Relaxed point defects in Mg2Cd3Se5 (I-4m2)

Each is one defect in a periodic cell, named by the atoms that it adds and removes. Nearby atoms may have rearranged, and its site needn't be the most stable one. Unless it was free, the lattice is the bulk crystal's, which may come from another functional.

Si in place of one Se atom (Cd15Mg10Se24Si, charge +2), relaxed in r2SCAN+rVV10:
50
Lattice="8.5453 4.2727 0 4.2727 -8.5453 0 2.1363 2.1363 -15.013" pbc="T T T"
Cd 6.359 -2.122 -15.003
Cd 10.666 2.184 -14.987
Se 10.759 -4.119 -13.536
Se 10.725 -0.011 -13.455
Se 6.337 -4.259 -13.444
Se 6.298 0.035 -13.448
Se 10.63 4.324 -13.41
Mg 8.523 0.457 -12.407
Mg 8.577 -4.187 -12.281
Mg 4.177 -0.057 -11.978
Mg 8.524 4.484 -11.958
Mg 12.795 0.048 -11.921
Se 4.704 2.23 -10.833
Se 8.646 2.246 -10.654
Se 4.324 -2.104 -10.489
Se 12.886 -2.017 -10.391
Se 8.208 -2.746 -10.11
Si 8.334 -4.886 -9.096
Cd 10.622 -2.045 -9.077
Cd 6.702 1.596 -9.107
Cd 10.705 2.252 -9.019
Cd 5.84 -2.723 -8.353
Cd 5.993 -5.671 -8.258
Se 10.323 -4.535 -7.774
Se 1.999 0.251 -7.584
Se 10.559 0.07 -7.526
Se 6.293 -0.261 -7.411
Cd 4.443 -4.177 -6.28
Cd 4.088 0.023 -5.963
Cd 8.482 -0.004 -5.957
Cd 8.789 4.274 -5.706
Cd 8.87 -4.301 -5.583
Se 4.188 -6.246 -4.541
Se 4.175 -2.182 -4.506
Se 8.477 -2.097 -4.354
Se 8.433 2.108 -4.379
Se 4.174 2.072 -4.304
Mg 6.244 -6.34 -2.966
Mg 2.091 -2.136 -2.999
Mg 6.261 -2.112 -3.004
Mg 10.668 -2.034 -2.99
Mg 6.336 2.105 -2.884
Se 10.706 -4.211 -1.654
Se 6.332 -4.219 -1.565
Se 2.07 0.031 -1.609
Se 6.364 -0.032 -1.503
Se 10.638 0.052 -1.54
Cd 8.553 -4.182 -0.157
Cd 12.784 -4.252 -0.01
Cd 4.173 0.077 -0.015

Si in place of one Se atom (Cd15Mg10Se24Si, charge +4), relaxed in r2SCAN+rVV10:
50
Lattice="8.5453 4.2727 0 4.2727 -8.5453 0 2.1363 2.1363 -15.013" pbc="T T T"
Cd 6.357 -2.129 -14.991
Cd 14.915 -2.152 -14.927
Se 10.711 -4.093 -13.474
Se 6.39 -4.244 -13.422
Se 10.738 -0.247 -13.442
Se 6.351 -0.005 -13.405
Se 10.693 4.254 -13.366
Mg 8.518 0.172 -12.218
Mg 8.506 -4.347 -12.14
Si 10.347 -2.164 -12.02
Mg 4.26 0.055 -11.959
Mg 12.897 0.068 -11.977
Mg 8.585 4.126 -12.022
Se 12.362 -2.178 -10.737
Se 4.294 -2.102 -10.608
Se 8.534 2.053 -10.59
Se 4.227 2.221 -10.604
Cd 6.389 2.108 -9.081
Cd 10.688 2.146 -9.086
Cd 6.729 -6.432 -8.727
Cd 5.923 -2.087 -8.616
Cd 11.018 -2.152 -8.41
Se 2.035 -0.065 -7.479
Se 10.597 -4.419 -7.412
Se 6.333 -4.282 -7.393
Se 6.371 0.097 -7.413
Se 10.647 0.129 -7.417
Cd 4.177 0.037 -5.893
Cd 8.509 -0.015 -5.859
Cd 8.481 -4.259 -5.814
Cd 4.198 -4.249 -5.776
Cd 8.475 4.191 -5.848
Se 4.232 -6.45 -4.403
Se 4.234 -2.074 -4.348
Se 8.526 -2.128 -4.336
Se 4.208 2.134 -4.333
Se 8.529 2.09 -4.32
Mg 6.335 -6.425 -2.982
Mg 6.377 -2.1 -2.995
Mg 10.679 -2.146 -2.989
Mg 6.367 2.109 -3.002
Mg 2.114 -2.121 -2.946
Se 6.254 -4.255 -1.615
Se 10.784 -4.295 -1.605
Se 10.696 -0.022 -1.557
Se 2.037 0.019 -1.513
Se 6.375 0.004 -1.505
Cd 8.518 -4.295 -0.476
Cd 4.191 -0.23 -0.164
Cd 8.565 0.288 -0.186

Si in place of one Se atom (Cd15Mg10Se24Si, charge +3, atomic moments summing to 0.5 μB), relaxed in r2SCAN+rVV10:
50
Lattice="8.5453 4.2727 0 4.2727 -8.5453 0 2.1363 2.1363 -15.013" pbc="T T T"
Cd 6.362 -2.106 -14.984
Cd 10.671 2.162 -14.997
Se 6.32 -4.272 -13.467
Se 10.75 -4.167 -13.536
Se 10.702 -0.026 -13.458
Se 6.283 0.055 -13.423
Se 10.617 4.295 -13.408
Mg 8.516 0.45 -12.394
Mg 8.558 -4.225 -12.339
Mg 4.164 -0.095 -12.009
Mg 12.778 0.021 -11.971
Mg 8.509 4.427 -11.977
Se 4.46 2.243 -10.72
Se 8.551 2.227 -10.616
Se 4.289 -2.144 -10.506
Se 12.857 -2.048 -10.437
Se 8.239 -2.634 -10.235
Si 8.289 -4.676 -9.122
Cd 10.631 -2.048 -9.097
Cd 6.561 1.583 -9.12
Cd 10.656 2.275 -9.064
Cd 5.889 -2.72 -8.477
Cd 5.964 -5.744 -8.393
Se 10.188 -4.524 -7.776
Se 10.614 0.076 -7.57
Se 2.082 0.265 -7.605
Se 6.362 -0.327 -7.423
Cd 4.346 -4.182 -6.18
Cd 4.172 0.022 -5.976
Cd 8.549 -0.019 -5.958
Cd 8.947 4.275 -5.661
Cd 8.853 -4.301 -5.483
Se 4.241 -6.266 -4.521
Se 4.216 -2.162 -4.495
Se 8.463 2.102 -4.411
Se 8.514 -2.071 -4.324
Se 4.2 2.037 -4.29
Mg 2.103 -2.157 -2.994
Mg 6.299 -2.114 -2.973
Mg 10.705 -2.047 -2.957
Mg 6.287 -6.341 -2.921
Mg 6.373 2.097 -2.887
Se 10.709 -4.23 -1.648
Se 2.063 0.008 -1.614
Se 6.339 -4.218 -1.541
Se 6.374 -0.029 -1.505
Se 10.655 0.046 -1.531
Cd 8.561 -4.208 -0.143
Cd 12.784 -4.282 -0.011
Cd 4.174 0.055 -0.046

Si in place of one Se atom (Cd15Mg10Se24Si, charge +1, atomic moments summing to 0.4 μB), relaxed in r2SCAN+rVV10:
50
Lattice="8.5453 4.2727 0 4.2727 -8.5453 0 2.1363 2.1363 -15.013" pbc="T T T"
Cd 10.654 -2.135 -14.985
Cd 6.426 2.099 -15.005
Cd 10.581 2.001 -14.948
Se 10.695 -4.293 -13.454
Se 6.405 -0.073 -13.469
Se 10.589 4.244 -13.545
Se 6.404 -4.298 -13.391
Se 10.538 -0.109 -13.292
Mg 4.183 -0.111 -12.213
Mg 8.589 -4.534 -12.084
Mg 12.775 -0.048 -12.024
Mg 8.545 4.218 -12.025
Mg 8.375 -0.109 -11.854
Se 4.104 -2.141 -10.695
Se 4.412 1.912 -10.677
Se 12.889 -2.175 -10.615
Se 8.531 2.097 -10.578
Si 8.397 -2.766 -9.943
Cd 6.32 -1.325 -9.624
Cd 6.558 -6.296 -9.18
Cd 10.811 -2.272 -9.047
Cd 6.437 2.243 -8.983
Cd 10.644 2.287 -9.005
Se 7.023 -3.813 -8.253
Se 10.656 0.01 -7.623
Se 2.144 0.177 -7.522
Se 10.896 -4.275 -7.365
Se 6.344 0.103 -7.442
Cd 8.612 -4.214 -6.082
Cd 8.534 0.001 -5.999
Cd 4.209 0.063 -5.919
Cd 8.709 4.239 -5.803
Cd 3.82 -4.237 -5.707
Se 4.225 -2.081 -4.353
Se 8.526 -2.136 -4.446
Se 4.239 2.243 -4.442
Se 4.278 -6.383 -4.335
Se 8.58 2.077 -4.339
Mg 10.626 -2.162 -2.961
Mg 6.415 -2.149 -2.993
Mg 6.381 2.146 -2.995
Mg 6.44 -6.371 -2.941
Mg 2.11 -2.16 -2.841
Se 10.636 -4.28 -1.552
Se 6.384 -0.013 -1.592
Se 6.399 -4.251 -1.544
Se 10.618 -0.068 -1.483
Se 2.13 0.031 -1.528
Cd 4.266 -4.348 -0.009
Cd 12.778 -4.255 -0.017

Si in place of one Se atom (Cd15Mg10Se24Si), relaxed in r2SCAN+rVV10:
50
Lattice="8.5453 4.2727 0 4.2727 -8.5453 0 2.1363 2.1363 -15.013" pbc="T T T"
Cd 6.394 -2.218 -15.003
Cd 6.445 2.062 -14.972
Cd 10.643 -2.174 -14.938
Cd 10.574 1.972 -14.897
Se 6.32 -4.376 -13.488
Se 10.579 4.226 -13.519
Se 10.653 -4.337 -13.435
Se 6.438 -0.099 -13.436
Se 10.503 -0.14 -13.262
Mg 4.197 -0.145 -12.195
Mg 8.467 -4.512 -12.079
Mg 12.762 -0.095 -12.014
Mg 8.508 4.236 -11.995
Mg 8.368 -0.25 -11.697
Se 4.118 -2.176 -10.684
Se 4.401 1.886 -10.692
Se 12.85 -2.18 -10.559
Se 8.534 2.085 -10.588
Si 8.38 -2.772 -10.156
Cd 6.346 -1.321 -9.597
Cd 6.55 -6.225 -9.195
Cd 10.584 -2.094 -9.138
Cd 6.424 2.312 -9.01
Cd 10.639 2.332 -9.018
Se 7.063 -3.774 -8.284
Se 10.743 0.101 -7.562
Se 2.176 0.22 -7.523
Se 10.935 -4.163 -7.443
Se 6.376 0.164 -7.441
Cd 8.668 -4.171 -6.15
Cd 8.583 0.031 -6.019
Cd 4.244 0.082 -5.93
Cd 8.701 4.258 -5.851
Cd 3.912 -4.216 -5.675
Se 8.55 -2.116 -4.457
Se 4.246 2.282 -4.469
Se 4.294 -6.387 -4.314
Se 4.267 -2.046 -4.325
Se 8.59 2.11 -4.341
Mg 10.633 -2.151 -2.951
Mg 6.459 -2.143 -2.976
Mg 6.379 2.139 -3.019
Mg 6.468 -6.371 -2.938
Mg 2.124 -2.154 -2.853
Se 10.593 -4.295 -1.572
Se 6.4 -0.005 -1.582
Se 6.401 -4.253 -1.536
Se 10.604 -0.053 -1.476
Se 2.154 0.023 -1.528
Cd 8.485 4.216 -0.074

Si in place of one Se atom (Cd30Mg20Se49Si, charge -2), relaxed in r2SCAN+rVV10:
100
Lattice="12.818 -4.2727 0 -4.2727 -12.818 0 2.1363 2.1363 -15.013" pbc="T T T"
Cd -2.129 -10.67 -15.004
Cd 2.132 -10.672 -15.007
Cd 6.413 -10.69 -14.986
Cd 10.692 -10.696 -15.01
Cd 6.393 -6.396 -15.004
Cd 6.426 -2.131 -15.009
Cd 10.679 -2.137 -14.989
Se 6.396 -8.532 -13.453
Se 10.682 -8.543 -13.465
Se 2.152 -4.261 -13.475
Se 10.666 -4.294 -13.462
Se 2.142 -0.006 -13.462
Se 6.431 -0.002 -13.453
Se 6.414 -12.824 -13.43
Se 10.686 -12.818 -13.436
Se 2.135 -8.539 -13.447
Se 6.411 -4.262 -13.44
Mg 0.012 -4.263 -12.052
Mg 12.813 -4.278 -12.05
Mg 4.28 -12.805 -12.011
Mg 8.555 -12.811 -11.989
Mg 0.002 -8.547 -11.993
Mg 4.268 -8.549 -12.019
Mg 8.541 -8.526 -12.041
Mg 4.27 -4.281 -12.027
Mg 8.547 -4.256 -12.019
Mg 4.285 -0.014 -12.043
Se 8.546 -14.986 -10.663
Se 0 -10.719 -10.66
Se 8.549 -10.639 -10.657
Se 0.003 -6.374 -10.662
Se 4.275 -10.675 -10.601
Se 4.274 -6.411 -10.609
Se 8.555 -6.389 -10.616
Se 12.821 -6.407 -10.632
Se 4.268 -2.151 -10.619
Se 8.551 -2.126 -10.604
Cd 6.453 -10.715 -9.057
Cd 2.096 -10.647 -9.06
Cd 2.093 -6.472 -9.059
Cd 10.733 -2.068 -9.054
Cd 10.685 -10.835 -8.964
Cd -2.138 -10.529 -8.967
Cd 6.415 -6.422 -9.048
Cd 10.697 -6.363 -9.035
Cd 2.127 -2.178 -9.037
Cd 6.406 -2.119 -9.048
Se 2.084 -12.804 -7.506
Se 6.373 -12.8 -7.46
Se 2.182 -8.559 -7.466
Se 6.467 -8.556 -7.505
Si -2.138 -8.548 -7.506
Se 10.701 -8.507 -7.545
Se 2.124 -4.324 -7.504
Se 6.411 -4.271 -7.503
Se 10.697 -4.217 -7.501
Se 2.121 -0.037 -7.544
Cd -0.15 -8.532 -6.053
Cd -0.064 -12.765 -5.951
Cd 4.229 -12.808 -5.971
Cd 8.705 -12.822 -6.037
Cd 4.321 -8.555 -5.97
Cd 8.615 -8.592 -5.95
Cd 4.257 -4.271 -5.959
Cd 8.563 -4.266 -5.958
Cd -0.032 -4.306 -5.947
Cd 12.854 -4.231 -5.947
Se 0.032 -10.673 -4.354
Se 4.274 -10.682 -4.379
Se 0.044 -6.405 -4.352
Se 4.296 -6.412 -4.392
Se 8.559 -6.409 -4.402
Se 0.004 -2.132 -4.4
Se 4.269 -2.128 -4.401
Se 8.53 -2.128 -4.386
Se 8.507 -14.955 -4.344
Se 8.517 -10.681 -4.347
Mg 6.394 -14.963 -2.96
Mg -2.136 -10.676 -3.015
Mg 2.143 -10.685 -2.964
Mg 6.403 -10.677 -2.962
Mg 10.69 -10.683 -3.018
Mg 2.158 -6.392 -2.972
Mg 6.429 -6.404 -2.986
Mg 10.694 -6.403 -2.986
Mg 2.134 -2.122 -2.988
Mg 6.397 -2.13 -2.98
Se -2.135 -12.808 -1.559
Se -2.14 -8.543 -1.572
Se 2.134 -8.535 -1.557
Se 6.388 -8.53 -1.553
Se 10.684 -8.544 -1.575
Se 2.162 -4.251 -1.558
Se 6.42 -4.271 -1.564
Se 2.146 -12.825 -1.541
Se 6.403 -12.82 -1.542
Se 10.673 -4.283 -1.538
Cd 8.545 -8.557 -0.024
Cd -0.015 -8.549 -0.006
Cd 0.004 -4.264 -0.025

Si in place of one Se atom (Cd30Mg20Se49Si, charge -1, atomic moments summing to 0.5 μB), relaxed in r2SCAN+rVV10:
100
Lattice="12.818 -4.2727 0 -4.2727 -12.818 0 2.1363 2.1363 -15.013" pbc="T T T"
Cd 2.13 -10.686 -15.011
Cd 6.417 -10.695 -14.991
Cd 10.683 -10.68 -15.008
Cd 6.389 -6.385 -15.001
Cd 2.142 -2.136 -15.005
Cd 14.95 -2.14 -15.001
Se 6.411 -12.839 -13.45
Se 2.14 -8.542 -13.463
Se 6.382 -8.531 -13.465
Se 10.682 -8.535 -13.455
Se 6.437 -0.021 -13.469
Se 10.683 -12.817 -13.449
Se 2.134 -4.273 -13.445
Se 6.406 -4.262 -13.424
Se 10.689 -4.272 -13.442
Se 2.141 -0.006 -13.442
Mg 8.526 -8.504 -12.064
Mg 4.299 -0.036 -12.06
Mg 4.283 -12.817 -12.022
Mg 8.544 -12.837 -12.023
Mg 0.008 -8.525 -12.029
Mg 4.262 -8.549 -12.021
Mg -0.005 -4.279 -12.018
Mg 4.263 -4.285 -12.013
Mg 8.556 -4.252 -12.018
Mg 12.826 -4.26 -12.013
Se 0.093 -10.713 -10.713
Se 8.456 -10.644 -10.713
Se 8.609 -14.96 -10.603
Se 4.274 -10.683 -10.607
Se -0.059 -6.4 -10.612
Se 4.235 -6.42 -10.594
Se 8.538 -6.391 -10.614
Se 12.819 -6.408 -10.619
Se 4.282 -2.148 -10.609
Se 8.586 -2.124 -10.591
Cd 10.517 -10.842 -9.064
Cd -1.965 -10.52 -9.06
Cd 6.391 -6.419 -9.055
Cd 6.43 -2.125 -9.053
Cd 2.136 -10.655 -9.035
Cd 6.412 -10.71 -9.036
Cd 2.064 -6.452 -9.042
Cd 10.684 -6.411 -9.039
Cd 2.135 -2.131 -9.038
Cd 10.756 -2.094 -9.037
Se 10.664 -8.582 -7.557
Se 2.154 0.037 -7.552
Se 2.143 -12.811 -7.494
Si 10.68 -12.817 -7.521
Se 6.403 -8.552 -7.498
Se 2.115 -4.291 -7.509
Se 6.41 -4.273 -7.506
Se 10.704 -4.255 -7.505
Se 6.477 -12.806 -7.445
Se 2.068 -8.557 -7.449
Cd -0.02 -12.831 -5.966
Cd 4.305 -12.814 -5.964
Cd 4.241 -8.55 -5.968
Cd 8.566 -8.536 -5.97
Cd -0.046 -4.317 -5.968
Cd 4.255 -4.287 -5.967
Cd 8.564 -4.26 -5.964
Cd 12.865 -4.227 -5.963
Cd 8.739 -12.658 -5.924
Cd -0.193 -8.706 -5.928
Se 8.545 -14.911 -4.4
Se 4.275 -10.68 -4.383
Se 0.001 -6.452 -4.407
Se 4.274 -6.417 -4.39
Se 8.554 -6.395 -4.398
Se 4.27 -2.156 -4.395
Se 0.004 -2.138 -4.432
Se 8.548 -2.13 -4.386
Se 0.027 -10.777 -4.297
Se 8.52 -10.584 -4.295
Mg 6.426 -14.947 -2.987
Mg -2.156 -10.696 -2.972
Mg 10.704 -10.664 -2.975
Mg 2.121 -6.409 -2.997
Mg 6.415 -6.41 -2.99
Mg 10.7 -6.398 -2.995
Mg 2.125 -2.145 -2.992
Mg 6.407 -2.14 -2.983
Mg 2.164 -10.699 -2.941
Mg 6.383 -10.658 -2.937
Se -2.147 -12.838 -1.552
Se 6.406 -12.816 -1.551
Se -2.14 -8.542 -1.565
Se 2.132 -8.535 -1.563
Se 10.695 -8.524 -1.557
Se 2.136 -4.279 -1.565
Se 6.413 -4.28 -1.571
Se 10.686 -4.268 -1.564
Se 2.148 -12.841 -1.538
Se 6.396 -8.517 -1.532
Cd -0.006 -8.541 -0.003
Cd 8.557 -8.537 -0.001
Cd 4.277 -4.289 -0.012
Cd 8.548 -4.282 -0.007
